Relaxed structures: I4/mmm Gd2BiO2(101) on P21/m MoTe2(001)

5 cells of Gd2BiO2(101) on 6 of MoTe2(001), with [1-1-1] along [1-10]; the film is strained by +0.9% and −3.5% in the plane and +2.1% along its normal. The learned potential PET-MAD placed the film on the substrate, for up to three pairs of terminations. DFT then relaxed up to 6 Å on each side of the interface, with the rest of the substrate held and the rest of the film rigid, and the same atoms of each slab alone.

The interface (20 Bi, 40 Gd, 24 Mo, 40 O and 48 Te atoms), relaxed in r2SCAN+rVV10:
172
Lattice="3.4973 6.3308 0 -17.4863 6.3308 0 0 0 40.32" pbc="T T F"
Te -13.11 5.041 6.796
Te -9.613 5.041 6.796
Te -6.115 5.041 6.796
Te -2.618 5.041 6.796
Te 0.879 5.041 6.796
Te -13.11 11.372 6.796
Te -4.369 1.897 7.366
Te -0.872 1.897 7.366
Te -14.861 8.228 7.366
Te -11.364 8.228 7.366
Te -7.867 8.228 7.366
Te -4.369 8.228 7.366
Mo -11.363 4.376 8.746
Mo -7.865 4.376 8.746
Mo -4.368 4.376 8.746
Mo -0.871 4.376 8.746
Mo -14.86 10.707 8.746
Mo -11.363 10.707 8.746
Mo -16.613 6.663 8.946
Mo -13.115 6.663 8.946
Mo -9.618 6.663 8.946
Mo -6.121 6.663 8.946
Mo -2.623 6.663 8.946
Mo 0.874 6.663 8.946
Te -6.119 2.803 10.295
Te -2.622 2.803 10.295
Te 0.876 2.803 10.295
Te -13.114 9.134 10.295
Te -9.616 9.134 10.295
Te -6.119 9.134 10.295
Te -14.863 5.999 10.895
Te -11.366 5.999 10.895
Te -7.869 5.999 10.895
Te -4.372 5.999 10.895
Te -0.874 5.999 10.895
Te 2.623 5.999 10.895
Te -7.883 8.593 13.758
Te -11.369 8.674 13.8
Te -0.947 2.26 13.924
Te -4.276 8.599 13.911
Te -14.83 8.706 13.917
Te -4.357 2.294 14.006
Te -13.075 5.434 14.332
Te -9.668 5.355 14.306
Te -2.571 5.399 14.525
Te 0.795 5.394 14.479
Te -6.069 5.46 14.532
Te -13.089 11.851 14.519
Mo -6.153 9.215 15.716
Mo -9.606 9.261 15.732
Mo 0.808 2.903 15.834
Mo -12.991 9.334 15.832
Mo -6.09 2.982 15.929
Mo -8.096 6.928 15.866
Mo -11.34 6.987 15.936
Mo -1.066 0.596 16.036
Mo -2.619 2.919 15.96
Mo -14.582 6.986 15.968
Mo -4.147 6.979 16.071
Mo -0.863 6.975 16.163
Te -11.356 4.511 17.233
Te -7.98 4.507 17.353
Te -14.848 10.788 17.413
Te -11.21 10.87 17.388
Te -0.819 4.444 17.467
Te -4.345 4.535 17.503
Te -6.237 7.496 17.725
Te -16.537 7.443 17.75
Te -9.621 7.643 17.925
Te -12.974 7.72 17.959
Te -2.606 1.251 18.127
Te -2.586 7.747 18.096
O 0.538 2.833 20.429
O -2.217 5.464 20.363
O -5.011 7.994 20.432
O -7.88 10.422 20.41
O -14.293 6.557 20.459
Gd -1.536 3.417 20.572
Gd -4.309 5.939 20.613
Gd -7.136 8.412 20.71
Gd -9.996 10.882 20.657
Gd -16.353 7.1 20.853
Gd -7.473 2.776 22.012
Gd 1.587 4.011 21.988
Gd -10.324 5.269 21.988
Gd -1.187 6.577 21.991
Gd -13.144 7.759 21.975
O -0.55 4.482 22.27
O -12.473 5.691 22.278
O -3.33 7.009 22.294
O -15.254 8.259 22.34
O -6.136 9.539 22.314
Bi -4.229 3.434 22.883
Bi -7.04 5.941 22.905
Bi -9.864 8.438 22.923
Bi -1.488 0.892 22.958
Bi -12.635 10.919 22.977
O 1.236 3.63 24.161
O -10.657 4.89 24.16
O -1.55 6.167 24.157
O -13.453 7.405 24.16
O -4.35 8.69 24.169
Gd -0.919 4.06 24.483
Gd -12.816 5.307 24.505
Gd -3.71 6.582 24.492
Gd -15.612 7.852 24.535
Gd -6.511 9.114 24.509
Gd -6.743 3.596 25.724
Gd 2.35 4.862 25.724
Gd -9.541 6.128 25.724
Gd -0.448 7.395 25.724
Gd -12.339 8.661 25.724
O -8.879 4.018 26.046
O 0.214 5.284 26.046
O -11.677 6.55 26.046
O -2.584 7.816 26.046
O -14.474 9.082 26.046
Bi -0.622 1.7 26.992
Bi -3.42 4.232 26.992
Bi -6.217 6.764 26.992
Bi -9.015 9.296 26.992
Bi -11.813 11.829 26.992
O -7.049 3.177 27.93
O 2.044 4.444 27.93
O -9.847 5.71 27.93
O -0.754 6.976 27.93
O -12.645 8.242 27.93
Gd -9.184 3.598 28.252
Gd -0.091 4.864 28.252
Gd -11.982 6.13 28.252
Gd -2.889 7.397 28.252
Gd -14.78 8.663 28.252
Gd -3.175 1.813 29.465
Gd -5.973 4.346 29.465
Gd -8.771 6.878 29.465
Gd -11.569 9.41 29.465
Gd -14.367 11.942 29.465
O -5.312 2.269 29.801
O -8.11 4.801 29.801
O 0.983 6.067 29.801
O -10.908 7.334 29.801
O -13.706 9.866 29.801
Bi 0.118 2.445 30.791
Bi -2.68 4.977 30.791
Bi -14.57 6.244 30.791
Bi -5.478 7.51 30.791
Bi -8.275 10.042 30.791
O -3.489 1.46 31.656
O -6.287 3.993 31.656
O 2.806 5.259 31.656
O -9.085 6.525 31.656
O -11.883 9.057 31.656
Gd -8.436 4.439 31.987
Gd 0.657 5.705 31.987
Gd -11.233 6.971 31.987
Gd -2.14 8.238 31.987
Gd -14.031 9.504 31.987
Gd -2.603 2.422 33.377
Gd -5.401 4.954 33.377
Gd -8.199 7.487 33.377
Gd -10.997 10.019 33.377
Gd -13.795 12.551 33.377
O -4.669 2.953 33.67
O -7.466 5.485 33.67
O 1.626 6.751 33.67
O -10.264 8.017 33.67
O -13.062 10.55 33.67
Bi 0.677 3.044 33.829
Bi -11.214 4.31 33.829
Bi -2.121 5.576 33.829
Bi -14.012 6.842 33.829
Bi -4.919 8.108 33.829

The strained slab of I4/mmm Gd2BiO2(101) alone (20 Bi, 40 Gd and 40 O atoms), relaxed in r2SCAN+rVV10:
100
Lattice="3.4973 6.3308 0 -17.4863 6.3308 0 0 0 26.88" pbc="T T F"
O 0.489 2.784 6.676
O -2.307 5.318 6.673
O -14.201 6.582 6.675
O -5.105 7.851 6.67
O -7.905 10.381 6.671
Gd -1.588 3.297 7.163
Gd -4.384 5.831 7.158
Gd -16.279 7.094 7.164
Gd -7.183 8.363 7.157
Gd -9.984 10.893 7.161
Gd 1.578 3.962 8.364
Gd -10.315 5.226 8.362
Gd -1.22 6.495 8.363
Gd -13.112 7.758 8.363
Gd -4.019 9.026 8.362
O -0.568 4.408 8.661
O -12.46 5.67 8.661
O -3.366 6.939 8.66
O -15.257 8.204 8.662
O -6.165 9.47 8.66
Bi -1.483 0.778 9.2
Bi -4.286 3.315 9.198
Bi -7.077 5.841 9.197
Bi -9.865 8.365 9.198
Bi -12.664 10.898 9.199
O 1.238 3.578 10.503
O -10.653 4.844 10.503
O -1.56 6.111 10.502
O -13.451 7.376 10.503
O -4.359 8.643 10.502
Gd -0.92 4.008 10.915
Gd -12.811 5.273 10.915
Gd -3.718 6.54 10.914
Gd -15.609 7.806 10.915
Gd -6.516 9.072 10.915
Gd -6.721 3.576 12.056
Gd 2.372 4.842 12.056
Gd -9.519 6.108 12.056
Gd -0.426 7.374 12.056
Gd -12.317 8.64 12.056
O -8.857 3.997 12.377
O 0.236 5.263 12.377
O -11.655 6.529 12.377
O -2.562 7.795 12.377
O -14.453 9.062 12.377
Bi -0.6 1.679 13.324
Bi -3.398 4.211 13.324
Bi -6.196 6.744 13.324
Bi -8.994 9.276 13.324
Bi -11.791 11.808 13.324
O -7.027 3.157 14.262
O 2.065 4.423 14.262
O -9.825 5.689 14.262
O -0.732 6.955 14.262
O -12.623 8.221 14.262
Gd -9.163 3.577 14.584
Gd -0.07 4.844 14.584
Gd -11.961 6.11 14.584
Gd -2.868 7.376 14.584
Gd -14.758 8.642 14.584
Gd -3.154 1.793 15.797
Gd -5.952 4.325 15.797
Gd -8.749 6.857 15.797
Gd -11.547 9.389 15.797
Gd -14.345 11.922 15.797
O -5.291 2.248 16.132
O -8.089 4.781 16.132
O 1.004 6.047 16.132
O -10.887 7.313 16.132
O -13.684 9.845 16.132
Bi 0.14 2.424 17.122
Bi -2.658 4.957 17.122
Bi -14.549 6.223 17.122
Bi -5.456 7.489 17.122
Bi -8.254 10.021 17.122
O -3.468 1.44 17.987
O -6.266 3.972 17.987
O 2.827 5.238 17.987
O -9.063 6.504 17.987
O -11.861 9.037 17.987
Gd -8.414 4.418 18.319
Gd 0.679 5.685 18.319
Gd -11.212 6.951 18.319
Gd -2.119 8.217 18.319
Gd -14.01 9.483 18.319
Gd -2.582 2.401 19.709
Gd -5.38 4.934 19.709
Gd -8.178 7.466 19.709
Gd -10.975 9.998 19.709
Gd -13.773 12.53 19.709
O -4.647 2.932 20.002
O -7.445 5.465 20.002
O 1.648 6.731 20.002
O -10.243 7.997 20.002
O -13.041 10.529 20.002
Bi 0.698 3.023 20.16
Bi -11.193 4.289 20.16
Bi -2.1 5.555 20.16
Bi -13.99 6.822 20.16
Bi -4.897 8.088 20.16

The interface (20 Bi, 40 Gd, 24 Mo, 40 O and 48 Te atoms), relaxed in r2SCAN+rVV10:
172
Lattice="3.4973 6.3308 0 -17.4863 6.3308 0 0 0 40.32" pbc="T T F"
Te -7.869 3.628 6.796
Te -4.371 3.628 6.796
Te -0.874 3.628 6.796
Te -14.863 9.959 6.796
Te -11.366 9.959 6.796
Te -7.869 9.959 6.796
Te -16.612 6.771 7.369
Te -13.115 6.771 7.369
Te -9.618 6.771 7.369
Te -6.12 6.771 7.369
Te -2.623 6.771 7.369
Te 0.874 6.771 7.369
Mo -9.616 4.297 8.745
Mo -6.119 4.297 8.745
Mo -2.622 4.297 8.745
Mo 0.876 4.297 8.745
Mo -13.114 10.628 8.745
Mo -9.616 10.628 8.745
Mo -4.374 2.01 8.948
Mo -0.877 2.01 8.948
Mo -14.866 8.34 8.948
Mo -11.368 8.34 8.948
Mo -7.871 8.34 8.948
Mo -4.374 8.34 8.948
Te -14.87 5.863 10.295
Te -11.373 5.863 10.295
Te -7.876 5.863 10.295
Te -4.378 5.863 10.295
Te -0.881 5.863 10.295
Te 2.616 5.863 10.295
Te -6.12 2.672 10.898
Te -2.623 2.672 10.898
Te 0.874 2.672 10.898
Te -13.115 9.003 10.898
Te -9.617 9.003 10.898
Te -6.12 9.003 10.898
Te -13.099 6.417 13.748
Te -9.606 6.322 13.81
Te -6.152 6.316 13.9
Te -16.711 6.396 13.906
Te -2.555 6.406 13.935
Te 0.854 6.388 13.991
Te -7.91 9.578 14.327
Te -11.31 9.652 14.301
Te -7.886 3.152 14.523
Te -4.303 3.282 14.478
Te -0.926 3.275 14.52
Te -14.918 9.537 14.524
Mo -11.386 5.749 15.731
Mo -14.825 5.795 15.707
Mo -7.96 5.674 15.834
Mo -4.333 5.772 15.831
Mo 2.574 5.686 15.918
Mo -9.636 8.019 15.933
Mo -12.88 8.08 15.858
Mo -0.866 5.751 15.96
Mo -6.399 8.029 15.965
Mo -2.428 8.077 16.041
Mo 0.647 1.688 16.064
Mo -2.64 1.701 16.157
Te -9.627 10.498 17.225
Te -13.004 10.503 17.337
Te -9.769 4.139 17.379
Te -6.131 4.208 17.429
Te 0.848 4.126 17.499
Te -2.676 4.227 17.456
Te -14.742 7.516 17.716
Te -4.446 7.564 17.75
Te -11.358 7.368 17.922
Te -8.005 7.293 17.959
Te -0.915 0.915 18.087
Te -0.888 7.419 18.131
O -1.254 3.17 20.34
O -4.007 5.804 20.41
O -15.953 6.952 20.403
O -6.653 8.408 20.444
O -9.575 10.862 20.389
Gd 0.835 2.681 20.586
Gd -10.955 4.08 20.648
Gd -1.933 5.215 20.553
Gd -13.827 6.539 20.683
Gd -4.596 7.864 20.851
Gd -7.813 7.197 21.944
Gd -2.29 2.045 21.954
Gd -5.062 4.614 21.953
Gd -10.636 9.68 21.956
Gd -13.493 12.17 21.977
O -2.928 4.138 22.24
O -0.149 1.607 22.261
O -14.829 5.408 22.282
O -5.708 6.694 22.317
O -8.489 9.26 22.254
Bi 0.756 5.181 22.86
Bi -11.101 6.516 22.903
Bi -1.979 7.727 22.943
Bi -13.921 9.005 22.879
Bi -8.33 4.044 22.962
O -1.93 2.45 24.123
O -4.715 4.988 24.13
O -16.617 6.257 24.135
O -7.511 7.546 24.129
O -10.309 10.06 24.128
Gd 0.228 2.033 24.46
Gd -2.562 4.556 24.454
Gd -14.457 5.833 24.478
Gd -5.354 7.095 24.511
Gd -8.15 9.641 24.48
Gd -3.033 1.223 25.69
Gd -5.831 3.755 25.69
Gd -8.628 6.288 25.69
Gd -11.426 8.82 25.69
Gd -14.224 11.352 25.69
O -0.897 0.802 26.012
O -3.695 3.334 26.012
O -6.493 5.866 26.012
O -9.29 8.399 26.012
O -12.088 10.931 26.012
Bi -0.061 4.386 26.958
Bi -11.952 5.652 26.958
Bi -2.859 6.918 26.958
Bi -14.75 8.184 26.958
Bi -5.657 9.45 26.958
O -2.727 1.642 27.896
O -5.525 4.174 27.896
O -8.322 6.707 27.896
O -11.12 9.239 27.896
O -13.918 11.771 27.896
Gd -0.591 1.221 28.218
Gd -3.389 3.753 28.218
Gd -6.187 6.286 28.218
Gd -8.985 8.818 28.218
Gd -11.783 11.35 28.218
Gd -6.601 3.006 29.431
Gd -9.398 5.538 29.431
Gd -0.305 6.804 29.431
Gd -12.196 8.071 29.431
Gd -14.994 10.603 29.431
O -4.463 2.55 29.767
O -7.261 5.083 29.767
O 1.832 6.349 29.767
O -10.059 7.615 29.767
O -12.857 10.147 29.767
Bi -0.801 3.64 30.756
Bi -12.692 4.907 30.756
Bi -3.599 6.173 30.756
Bi -15.489 7.439 30.756
Bi -6.396 8.705 30.756
O -6.287 3.359 31.622
O -9.084 5.891 31.622
O 0.009 7.157 31.622
O -11.882 8.424 31.622
O -14.68 10.956 31.622
Gd -4.138 2.913 31.953
Gd -6.936 5.445 31.953
Gd 2.157 6.711 31.953
Gd -9.733 7.977 31.953
Gd -12.531 10.509 31.953
Gd 1.921 3.663 33.343
Gd -9.97 4.93 33.343
Gd -0.877 6.196 33.343
Gd -12.768 7.462 33.343
Gd -3.675 8.728 33.343
O -5.107 1.867 33.636
O -7.905 4.399 33.636
O 1.188 5.665 33.636
O -10.703 6.931 33.636
O -13.5 9.463 33.636
Bi -1.359 3.042 33.794
Bi -4.157 5.574 33.794
Bi -16.048 6.84 33.794
Bi -6.955 8.106 33.794
Bi -9.753 10.639 33.794

The interface (20 Bi, 40 Gd, 24 Mo, 40 O and 48 Te atoms), relaxed in r2SCAN+rVV10:
172
Lattice="3.4973 6.3308 0 -17.4863 6.3308 0 0 0 40.32" pbc="T T F"
Te -7.869 3.628 6.61
Te -4.371 3.628 6.61
Te -0.874 3.628 6.61
Te -14.863 9.959 6.61
Te -11.366 9.959 6.61
Te -7.869 9.959 6.61
Te -16.612 6.771 7.182
Te -13.115 6.771 7.182
Te -9.618 6.771 7.182
Te -6.12 6.771 7.182
Te -2.623 6.771 7.182
Te 0.874 6.771 7.182
Mo -9.616 4.297 8.558
Mo -6.119 4.297 8.558
Mo -2.622 4.297 8.558
Mo 0.876 4.297 8.558
Mo -13.114 10.628 8.558
Mo -9.616 10.628 8.558
Mo -4.374 2.01 8.761
Mo -0.877 2.01 8.761
Mo -14.866 8.34 8.761
Mo -11.368 8.34 8.761
Mo -7.871 8.34 8.761
Mo -4.374 8.34 8.761
Te -14.87 5.863 10.109
Te -11.373 5.863 10.109
Te -7.876 5.863 10.109
Te -4.378 5.863 10.109
Te -0.881 5.863 10.109
Te 2.616 5.863 10.109
Te -6.12 2.672 10.711
Te -2.623 2.672 10.711
Te 0.874 2.672 10.711
Te -13.115 9.003 10.711
Te -9.617 9.003 10.711
Te -6.12 9.003 10.711
Te -6.085 6.406 13.598
Te -16.563 6.344 13.688
Te -9.694 6.344 13.724
Te -2.622 6.335 13.66
Te 0.826 6.279 13.676
Te -13.13 6.327 13.769
Te -4.428 3.237 14.172
Te -7.806 3.294 14.164
Te -14.791 9.54 14.243
Te -0.894 3.131 14.305
Te -11.413 9.549 14.299
Te -7.916 9.515 14.335
Mo -7.802 5.769 15.548
Mo -4.385 5.734 15.592
Mo -0.947 5.657 15.644
Mo 2.637 5.693 15.583
Mo -14.878 5.7 15.713
Mo -11.421 5.659 15.718
Mo -5.914 8.063 15.72
Mo -2.893 1.653 15.751
Mo -16.419 8.008 15.794
Mo -2.641 8.007 15.806
Mo -13.12 7.973 15.934
Mo -9.836 7.982 15.858
Te -6.145 4.193 17.138
Te -2.722 4.095 17.165
Te 0.871 4.141 17.185
Te -9.533 4.158 17.169
Te -13.154 10.479 17.237
Te -9.669 10.43 17.296
Te -0.943 1.115 17.507
Te -7.784 7.491 17.56
Te -0.96 7.291 17.795
Te -4.362 7.353 17.775
Te -11.403 7.223 17.89
Te -14.888 7.354 17.887
Gd -6.527 6.152 20.309
Gd -9.272 8.678 20.303
Gd -11.954 11.284 20.259
Gd -3.569 3.808 20.375
Gd -0.608 1.381 20.535
O -2.744 1.811 20.511
O -5.691 4.165 20.509
O -8.634 6.603 20.522
O -11.356 9.216 20.468
O -14.005 11.955 20.487
Bi -6.041 9.236 21.749
Bi -12.323 5.456 21.812
Bi -3.244 6.785 21.88
Bi -0.432 4.336 21.988
Bi -15.067 8.056 22.004
O -4.095 3.193 22.438
O -6.943 5.66 22.422
O -9.717 8.195 22.414
O -12.457 10.774 22.38
O -1.272 0.666 22.478
Gd 0.084 7.449 22.538
Gd -14.603 11.238 22.515
Gd -6.262 3.573 22.582
Gd -9.117 6.071 22.608
Gd -11.871 8.654 22.565
Gd -3.125 4.236 24.141
Gd -15.008 5.472 24.118
Gd -5.947 6.741 24.106
Gd -8.732 9.265 24.104
Gd -0.302 1.709 24.172
O -2.514 2.096 24.399
O -5.328 4.613 24.396
O -8.133 7.132 24.394
O -10.922 9.663 24.388
O -13.702 12.207 24.387
Bi -14.538 8.674 25.441
Bi -8.95 3.6 25.474
Bi 0.155 4.891 25.493
Bi -11.746 6.131 25.455
Bi -2.651 7.41 25.473
O -0.74 1.244 26.273
O -3.538 3.776 26.273
O -6.336 6.308 26.273
O -9.134 8.841 26.273
O -11.932 11.373 26.273
Gd -2.876 1.664 26.595
Gd -5.674 4.197 26.595
Gd -8.471 6.729 26.595
Gd -11.269 9.261 26.595
Gd -14.067 11.794 26.595
Gd 0.312 2.435 27.875
Gd -2.485 4.967 27.875
Gd -14.376 6.233 27.875
Gd -5.283 7.5 27.875
Gd -8.081 10.032 27.875
O -1.823 2.856 28.197
O -4.621 5.389 28.197
O -16.512 6.655 28.197
O -7.419 7.921 28.197
O -10.217 10.453 28.197
Bi -8.255 4.337 29.143
Bi 0.838 5.603 29.143
Bi -11.053 6.869 29.143
Bi -1.96 8.135 29.143
Bi -13.851 9.401 29.143
O -0.017 2.045 30.068
O -2.815 4.577 30.068
O -14.706 5.843 30.068
O -5.613 7.109 30.068
O -8.411 9.642 30.068
Gd -2.203 2.451 30.306
Gd -5.001 4.983 30.306
Gd -16.892 6.25 30.306
Gd -7.799 7.516 30.306
Gd -10.597 10.048 30.306
Gd 0.956 3.111 31.785
Gd -10.935 4.378 31.785
Gd -1.842 5.644 31.785
Gd -13.732 6.91 31.785
Gd -4.64 8.176 31.785
O -1.179 3.567 31.962
O -13.07 4.833 31.962
O -3.977 6.099 31.962
O -15.868 7.365 31.962
O -6.775 8.631 31.962
Bi -4.882 2.45 32.687
Bi -7.68 4.982 32.687
Bi 1.413 6.249 32.687
Bi -10.478 7.515 32.687
Bi -13.276 10.047 32.687
Gd -1.708 2.981 33.909
Gd -4.505 5.513 33.909
Gd -16.396 6.779 33.909
Gd -7.303 8.045 33.909
Gd -10.101 10.578 33.909
O 0.366 2.467 33.956
O -2.432 4.999 33.956
O -14.322 6.265 33.956
O -5.23 7.531 33.956
O -8.027 10.063 33.956

The strained slab of I4/mmm Gd2BiO2(101) alone (20 Bi, 40 Gd and 40 O atoms), relaxed in r2SCAN+rVV10:
100
Lattice="3.4973 6.3308 0 -17.4863 6.3308 0 0 0 26.88" pbc="T T F"
Gd -0.878 1.109 6.685
O -2.989 1.586 6.654
Gd -3.676 3.642 6.685
O -5.787 4.118 6.654
Gd -6.475 6.173 6.685
O -8.585 6.65 6.654
Gd -9.272 8.705 6.685
O -11.383 9.182 6.654
Gd -12.07 11.238 6.685
O -14.18 11.715 6.654
Bi -0.553 4.148 7.875
Bi -12.444 5.414 7.874
Bi -3.351 6.681 7.874
Bi -15.242 7.947 7.874
Bi -6.149 9.213 7.874
O -4.22 3.046 8.661
O -7.018 5.578 8.661
O 2.075 6.844 8.661
O -9.816 8.11 8.661
O -12.613 10.643 8.661
Gd -6.38 3.474 8.815
Gd -9.178 6.006 8.816
Gd -0.084 7.273 8.815
Gd -11.975 8.539 8.816
Gd -14.773 11.071 8.815
Gd -0.381 1.65 10.322
Gd -3.179 4.182 10.322
Gd -5.977 6.714 10.322
Gd -8.774 9.247 10.322
Gd -11.572 11.779 10.322
O -2.584 2.032 10.578
O -5.382 4.564 10.578
O -8.18 7.096 10.578
O -10.977 9.628 10.578
O -13.775 12.161 10.578
Bi -9.001 3.571 11.655
Bi 0.092 4.837 11.655
Bi -11.799 6.103 11.655
Bi -2.706 7.37 11.655
Bi -14.597 8.636 11.655
O -0.786 1.209 12.471
O -3.584 3.742 12.471
O -6.382 6.274 12.471
O -9.18 8.806 12.471
O -11.977 11.339 12.471
Gd -2.922 1.63 12.793
Gd -5.719 4.162 12.793
Gd -8.517 6.695 12.793
Gd -11.315 9.227 12.793
Gd -14.113 11.759 12.793
Gd 0.267 2.401 14.072
Gd -2.531 4.933 14.072
Gd -14.422 6.199 14.072
Gd -5.329 7.465 14.072
Gd -8.127 9.998 14.072
O -1.869 2.822 14.394
O -4.667 5.354 14.394
O -16.558 6.62 14.394
O -7.465 7.887 14.394
O -10.263 10.419 14.394
Bi -8.301 4.302 15.341
Bi 0.792 5.569 15.341
Bi -11.098 6.835 15.341
Bi -2.006 8.101 15.341
Bi -13.896 9.367 15.341
O -0.063 2.01 16.266
O -2.861 4.543 16.266
O -14.751 5.809 16.266
O -5.659 7.075 16.266
O -8.456 9.607 16.266
Gd -2.249 2.417 16.503
Gd -5.047 4.949 16.503
Gd -16.937 6.215 16.503
Gd -7.845 7.481 16.503
Gd -10.642 10.014 16.503
Gd 0.91 3.077 17.982
Gd -10.98 4.343 17.982
Gd -1.888 5.609 17.982
Gd -13.778 6.875 17.982
Gd -4.686 8.142 17.982
O -1.225 3.532 18.16
O -13.116 4.798 18.16
O -4.023 6.065 18.16
O -15.914 7.331 18.16
O -6.821 8.597 18.16
Bi -4.928 2.416 18.884
Bi -7.726 4.948 18.884
Bi 1.367 6.214 18.884
Bi -10.524 7.48 18.884
Bi -13.322 10.013 18.884
Gd -1.753 2.946 20.107
Gd -4.551 5.479 20.107
Gd -16.442 6.745 20.107
Gd -7.349 8.011 20.107
Gd -10.147 10.543 20.107
O 0.32 2.432 20.153
O -2.478 4.965 20.153
O -14.368 6.231 20.153
O -5.275 7.497 20.153
O -8.073 10.029 20.153
